Relaxed surfaces of CuCd2GaTe4 (I-4)

Miller indices refer to the conventional cell with roughly a = 6.3 Å, c = 12.4 Å. A slab's termination, or an adsorbate's site, needn't be the most stable one. Unless it was free, the lattice is the bulk crystal's, which may come from another functional.

A (102) slab (10 Cd, 5 Cu, 5 Ga and 20 Te atoms), relaxed in r2SCAN+rVV10 with the first 8 atoms held:
40
Lattice="6.2848 0 0 0 17.626 0 0 0 23.4607" pbc="T T F"
Te 4.737 6.622 11.596
Te 4.522 2.042 11.66
Cd 0 4.256 11.703
Cu 0 8.662 11.703
Te 4.906 10.822 11.692
Ga 0 13.069 11.703
Cd 0 17.475 11.703
Te 4.691 15.162 11.865
Te 4.625 11.117 6.893
Te 4.708 15.332 7.085
Te 4.564 1.935 7.153
Te 4.404 6.528 7.216
Cu 5.717 13.162 7.839
Cd 5.835 4.257 7.919
Cd 5.847 8.874 7.85
Ga 5.836 17.467 7.902
Cd 3.303 11.002 9.321
Te 1.63 0.065 9.413
Cu 3.286 2.092 9.386
Cd 3.158 15.245 9.447
Te 1.802 4.215 9.511
Ga 3.105 6.519 9.493
Te 1.362 13.077 9.459
Te 1.628 8.676 9.698
Te 1.486 8.562 13.796
Te 1.635 13.269 13.794
Ga 3.108 2.015 13.944
Cd 3.123 10.885 13.906
Te 1.777 17.357 13.896
Te 1.524 4.124 14.047
Cd 3.266 6.306 14.003
Cu 3.348 15.274 14.08
Cu 5.77 4.233 15.501
Ga 5.872 8.543 15.512
Cd 5.792 13.085 15.548
Cd 5.774 17.387 15.525
Te 4.492 2.163 16.127
Te 4.635 10.642 16.331
Te 4.809 6.388 16.354
Te 4.362 15.21 16.431

A (110) slab (12 Cd, 6 Cu, 6 Ga and 24 Te atoms), relaxed in r2SCAN+rVV10:
48
Lattice="8.8881 0 0 0 12.3563 0 0 0 27.7122" pbc="T T F"
Te 6.579 1.688 6.993
Te 2.506 8.049 7.042
Cu 8.038 0.081 8.009
Cd 0.932 6.235 8.071
Te 4.522 4.716 9.108
Ga 6.366 2.815 9.211
Te 4.247 11.124 9.207
Ga 2.45 9.248 9.323
Te 0.077 10.63 9.328
Te 8.654 4.435 9.646
Cd 2.312 3.347 9.991
Cd 6.407 9.684 9.995
Te 6.481 1.519 11.522
Te 2.127 7.708 11.48
Cu 4.553 12.164 11.515
Cd 4.412 6.045 11.599
Cu 0.105 6.12 11.569
Cd 8.808 12.316 11.561
Te 6.821 7.556 11.74
Te 2.405 1.3 11.831
Te 0.169 4.654 13.717
Te 4.607 10.77 13.679
Ga 6.684 9.139 13.846
Cd 2.2 9.282 13.847
Ga 2.204 2.96 13.866
Cd 6.689 3.103 13.865
Te 4.281 4.592 14.033
Te 8.719 10.832 13.995
Te 6.483 7.478 15.882
Te 2.067 1.378 15.973
Cd 4.476 12.223 16.113
Cu 8.783 12.298 16.143
Te 6.762 1.53 16.232
Cu 4.335 5.985 16.197
Cd 0.08 6.138 16.151
Te 2.407 7.697 16.19
Cd 2.481 3.505 17.717
Cd 6.576 9.525 17.721
Te 0.234 10.613 18.066
Ga 6.438 3.07 18.389
Te 8.811 4.451 18.385
Te 4.641 4.946 18.506
Ga 2.522 8.993 18.501
Te 4.366 10.894 18.604
Cd 7.956 0.057 19.641
Cu 0.85 6.259 19.704
Te 6.382 1.871 20.67
Te 2.309 7.866 20.719

A (102) slab (20 Cd, 10 Cu, 10 Ga and 40 Te atoms), relaxed in r2SCAN+rVV10 with the first 32 atoms held:
80
Lattice="6.2848 0 0 0 35.252 0 0 0 25.3946" pbc="T T F"
Te 1.594 13.195 11.327
Te 1.594 30.82 11.327
Ga 3.142 2.015 11.434
Cd 3.142 6.421 11.434
Te 1.379 8.614 11.391
Cd 3.142 10.828 11.434
Cu 3.142 15.234 11.434
Te 1.763 17.394 11.423
Ga 3.142 19.641 11.434
Cd 3.142 24.047 11.434
Te 1.379 26.24 11.391
Cd 3.142 28.454 11.434
Cu 3.142 32.86 11.434
Te 1.763 35.02 11.423
Te 1.548 4.108 11.596
Te 1.548 21.734 11.596
Te 4.737 2.141 13.53
Te 4.737 19.767 13.53
Cu 0 4.18 13.637
Te 4.906 6.34 13.626
Ga 0 8.587 13.637
Cd 0 12.993 13.637
Te 4.522 15.186 13.594
Cd 0 17.4 13.637
Cu 0 21.806 13.637
Te 4.906 23.966 13.626
Ga 0 26.213 13.637
Cd 0 30.619 13.637
Te 4.522 32.812 13.594
Cd 0 35.026 13.637
Te 4.691 10.68 13.799
Te 4.691 28.306 13.799
Te 1.068 6.621 7.98
Te 3.984 6.722 8.754
Te 4.491 24.284 8.975
Te 4.681 28.487 9.05
Te 4.419 2.167 9.116
Te 4.776 10.63 9.092
Te 4.384 19.622 9.131
Te 4.489 14.975 9.192
Te 4.491 32.763 9.182
Cu 6.087 8.358 9.342
Cd 6.028 4.517 9.388
Ga 5.799 12.852 9.811
Cd 5.784 17.329 9.832
Cd 5.761 22.025 9.754
Cu 5.683 26.318 9.828
Ga 5.78 30.652 9.83
Cd 5.816 35.116 9.794
Te 1.837 8.487 15.664
Te 1.49 21.72 15.723
Te 1.636 26.409 15.728
Te 1.343 4.065 15.823
Te 1.755 12.841 15.848
Te 1.772 30.505 15.831
Cd 3.14 1.847 15.922
Ga 3.105 15.149 15.869
Cd 3.242 19.457 15.928
Cd 3.148 24.046 15.855
Ga 3.113 32.795 15.881
Cu 3.273 10.677 15.98
Te 1.513 17.252 15.979
Cu 3.343 28.428 16.009
Te 1.484 34.861 15.985
Cd 3.494 5.874 16.092
Ga 5.318 4.22 17.129
Cd 6.152 9.359 17.209
Cu 5.759 17.394 17.428
Ga 5.875 21.71 17.437
Cu 5.728 35.046 17.445
Cd 5.75 13.01 17.469
Cd 5.8 26.26 17.492
Cd 5.769 30.568 17.463
Te 4.442 15.356 18.088
Te 4.475 32.952 18.077
Te 4.719 1.953 18.241
Te 4.801 19.55 18.269
Te 4.654 23.799 18.28
Te 4.296 10.797 18.375
Te 4.354 28.371 18.359

A (103) slab (6 Cd, 3 Cu, 3 Ga and 12 Te atoms), relaxed in r2SCAN+rVV10 with the first 10 atoms held:
24
Lattice="6.2848 0 0 -3.1424 11.2713 0 0 0 24.3035" pbc="T T F"
Cu 3.142 6.015 10.224
Te 1.763 8.135 10.635
Ga 3.142 10.336 11.085
Te 4.691 1.086 11.653
Cd 0 3.386 11.946
Te 4.522 5.545 12.332
Cd 0 7.708 12.807
Te -1.548 10.05 13.165
Cu 3.142 0.758 13.669
Te 1.763 2.879 14.08
Te 4.832 2.091 7.1
Te 4.483 6.294 8.011
Ga -0.524 4.093 8.248
Te -1.921 10.792 8.816
Cd -0.49 8.455 9.06
Cd 3.145 1.566 9.243
Te 1.603 3.993 9.745
Ga 3.163 5.09 14.547
Cd 2.66 9.897 14.925
Te 1.67 7.224 15.054
Cd -0.527 2.577 15.664
Te 4.173 0.368 16.089
Cu -0.176 6.114 16.122
Te 4.331 4.69 16.859

A (101) slab (12 Cd, 6 Cu, 6 Ga and 24 Te atoms), relaxed in r2SCAN+rVV10 with the first 22 atoms held:
48
Lattice="7.6105 0 0 -2.4203 11.4481 0 0 0 31.1856" pbc="T T F"
Te 3.862 3.399 11.938
Te -1.153 9.123 11.938
Cd 1.21 2.902 12.792
Cd 3.805 8.626 12.792
Te 0.014 5.38 13.454
Te 2.609 11.104 13.454
Cd 5.015 4.627 14.192
Cd 0 10.351 14.192
Te 1.128 1.239 15.081
Te 3.723 6.963 15.081
Ga 6.226 0.628 15.593
Ga 1.21 6.352 15.593
Te 4.852 2.765 16.296
Te -0.163 8.489 16.296
Cu 2.42 2.353 16.993
Cu 5.015 8.077 16.993
Te 1.267 4.576 17.54
Te 3.862 10.3 17.54
Cd 6.226 4.078 18.394
Cd 1.21 9.802 18.394
Te 2.434 0.832 19.056
Te 5.029 6.556 19.056
Te -2.089 10.042 7.585
Te 2.726 4.337 7.833
Cd 3.805 2.147 8.933
Cd 3.484 8.986 8.917
Cd 0.304 3.825 9.178
Te 6.27 6.013 9.21
Te 1.422 11.008 9.521
Ga -1.209 10.766 9.881
Ga 3.931 5.273 10.055
Te -0.122 1.539 10.663
Te 2.376 7.274 10.734
Cu 4.969 1.135 11.302
Cu -0.154 6.825 11.327
Cd 7.421 0.091 19.819
Cd 2.477 5.696 19.932
Te 1.069 8.116 20.62
Te 6.198 2.457 20.67
Ga 3.627 1.988 21.193
Ga -1.436 7.292 21.311
Te 4.719 9.525 21.838
Cu -0.093 4.13 22.061
Te 2.398 4.056 22.143
Cu 2.105 9.83 22.107
Cd -0.594 10.535 22.76
Te 6.287 5.878 23.344
Te 4.006 0.463 23.384
